Relaxed structures: TiN(001) on Ga-ended Ti2GaC(0001) (211 MAX structure)

The metal film is strained to fit the substrate, and the learned potential PET-MAD placed it. DFT then relaxed the substrate's upper half and the film's two nearest planes, with the rest of the film rigid.

The substrate's slab alone (24 C, 24 Ga and 48 Ti atoms), relaxed in r2SCAN+rVV10:
96
Lattice="-9.1835 0 0 3.0612 -10.6042 0 0 0 31.2344" pbc="T T F"
Ti -4.593 -9.721 5.5
Ti -1.531 -9.721 5.5
Ti 1.53 -9.721 5.5
Ti -6.123 -7.07 5.5
Ti -3.062 -7.07 5.5
Ti -0.001 -7.07 5.5
Ti -7.654 -4.419 5.5
Ti -4.593 -4.419 5.5
Ti -1.531 -4.419 5.5
Ti -6.123 -1.768 5.5
Ti -3.062 -1.768 5.5
Ti -0.001 -1.768 5.5
C -4.593 -7.954 6.615
C -1.532 -7.954 6.615
C 1.529 -7.954 6.615
C -6.124 -5.303 6.615
C -3.062 -5.303 6.615
C -0.001 -5.303 6.615
C -7.654 -2.652 6.615
C -4.593 -2.652 6.615
C -1.532 -2.652 6.615
C -6.124 -0.001 6.615
C -3.062 -0.001 6.615
C -0.001 -0.001 6.615
Ti -6.124 -8.837 7.781
Ti -3.062 -8.837 7.781
Ti -0.001 -8.837 7.781
Ti -4.593 -6.186 7.781
Ti -1.532 -6.186 7.781
Ti 1.53 -6.186 7.781
Ti -6.123 -3.535 7.781
Ti -3.062 -3.535 7.781
Ti -0.001 -3.535 7.781
Ti -7.654 -0.884 7.781
Ti -4.593 -0.884 7.781
Ti -1.532 -0.884 7.781
Ga -4.592 -9.72 9.957
Ga -1.531 -9.72 9.957
Ga 1.531 -9.72 9.957
Ga -6.122 -7.069 9.957
Ga -3.061 -7.069 9.957
Ga 0 -7.069 9.957
Ga -7.653 -4.418 9.957
Ga -4.592 -4.418 9.957
Ga -1.531 -4.418 9.957
Ga -6.122 -1.767 9.957
Ga -3.061 -1.767 9.957
Ga 0 -1.767 9.957
Ti -6.122 -8.837 12.141
Ti -3.061 -8.837 12.141
Ti 0 -8.837 12.141
Ti -4.592 -6.186 12.141
Ti -1.531 -6.186 12.141
Ti 1.531 -6.186 12.141
Ti -6.122 -3.535 12.141
Ti -3.061 -3.535 12.141
Ti 0 -3.535 12.141
Ti -7.653 -0.884 12.141
Ti -4.592 -0.884 12.141
Ti -1.531 -0.884 12.141
C -4.592 -7.953 13.272
C -1.531 -7.953 13.272
C 1.531 -7.953 13.272
C -6.122 -5.302 13.272
C -3.061 -5.302 13.272
C 0 -5.302 13.272
C -7.653 -2.651 13.272
C -4.592 -2.651 13.272
C -1.531 -2.651 13.272
C -6.122 0 13.272
C -3.061 0 13.272
C 0 0 13.272
Ti -4.591 -9.721 14.435
Ti -1.53 -9.721 14.435
Ti 1.531 -9.721 14.435
Ti -6.122 -7.07 14.435
Ti -3.061 -7.07 14.435
Ti 0 -7.07 14.435
Ti -7.652 -4.419 14.435
Ti -4.591 -4.419 14.435
Ti -1.53 -4.419 14.435
Ti -6.122 -1.768 14.435
Ti -3.061 -1.768 14.435
Ti 0 -1.768 14.435
Ga -6.123 -8.837 16.573
Ga -3.062 -8.837 16.573
Ga -0.001 -8.837 16.573
Ga -4.593 -6.186 16.573
Ga -1.532 -6.186 16.573
Ga 1.53 -6.186 16.573
Ga -6.123 -3.535 16.573
Ga -3.062 -3.535 16.573
Ga -0.001 -3.535 16.573
Ga -7.654 -0.884 16.573
Ga -4.593 -0.884 16.573
Ga -1.532 -0.884 16.573

The strained film alone (44 N and 44 Ti atoms), relaxed in r2SCAN+rVV10:
88
Lattice="-9.1835 0 0 3.0612 -10.6042 0 0 0 31.2344" pbc="T T F"
N 2.228 -9.664 18.803
N -0.555 -8.7 18.803
N -3.338 -7.736 18.803
N -6.121 -6.771 18.803
N 0.28 -5.807 18.803
N -2.503 -4.843 18.803
N -5.286 -3.879 18.803
N -8.069 -2.915 18.803
N -1.668 -1.951 18.803
N -4.451 -0.987 18.803
N -7.234 -0.023 18.803
Ti -2.364 -9.664 18.963
Ti -5.146 -8.7 18.963
Ti 1.254 -7.736 18.963
Ti -1.529 -6.772 18.963
Ti -4.312 -5.808 18.963
Ti -7.094 -4.844 18.963
Ti -0.694 -3.88 18.963
Ti -3.477 -2.916 18.963
Ti -6.26 -1.951 18.963
Ti 0.141 -0.987 18.963
Ti -2.642 -0.023 18.963
N -2.364 -9.664 20.962
Ti 2.228 -9.663 20.972
N -5.147 -8.7 20.962
Ti -0.555 -8.699 20.972
Ti -3.338 -7.735 20.972
N 1.254 -7.736 20.962
Ti -6.121 -6.771 20.972
N -1.529 -6.772 20.962
N -4.312 -5.808 20.962
Ti 0.28 -5.807 20.972
N -7.095 -4.844 20.962
Ti -2.503 -4.843 20.972
Ti -5.286 -3.879 20.972
N -0.694 -3.879 20.962
Ti -8.069 -2.915 20.972
N -3.477 -2.915 20.962
N -6.26 -1.951 20.962
Ti -1.668 -1.951 20.972
Ti -4.451 -0.987 20.972
N 0.141 -0.987 20.962
Ti -7.234 -0.023 20.972
N -2.642 -0.023 20.962
Ti -2.364 -9.664 23.091
N 2.228 -9.664 23.091
Ti -5.147 -8.7 23.091
N -0.555 -8.7 23.091
N -3.338 -7.736 23.091
Ti 1.254 -7.736 23.091
N -6.121 -6.772 23.091
Ti -1.529 -6.772 23.091
Ti -4.312 -5.808 23.091
N 0.28 -5.808 23.091
Ti -7.095 -4.844 23.091
N -2.503 -4.844 23.091
N -5.286 -3.88 23.091
Ti -0.694 -3.88 23.091
N -8.069 -2.916 23.091
Ti -3.477 -2.916 23.091
Ti -6.26 -1.952 23.091
N -1.668 -1.952 23.091
N -4.451 -0.988 23.091
Ti 0.141 -0.988 23.091
N -7.234 -0.024 23.091
Ti -2.642 -0.024 23.091
N -2.364 -9.664 25.203
Ti 2.228 -9.664 25.203
N -5.147 -8.7 25.203
Ti -0.555 -8.7 25.203
Ti -3.338 -7.736 25.203
N 1.254 -7.736 25.203
Ti -6.121 -6.772 25.203
N -1.529 -6.772 25.203
N -4.312 -5.808 25.203
Ti 0.28 -5.808 25.203
N -7.095 -4.844 25.203
Ti -2.503 -4.844 25.203
Ti -5.286 -3.88 25.203
N -0.694 -3.88 25.203
Ti -8.069 -2.916 25.203
N -3.477 -2.916 25.203
N -6.26 -1.952 25.203
Ti -1.668 -1.952 25.203
Ti -4.451 -0.988 25.203
N 0.141 -0.988 25.203
Ti -7.234 -0.024 25.203
N -2.642 -0.024 25.203
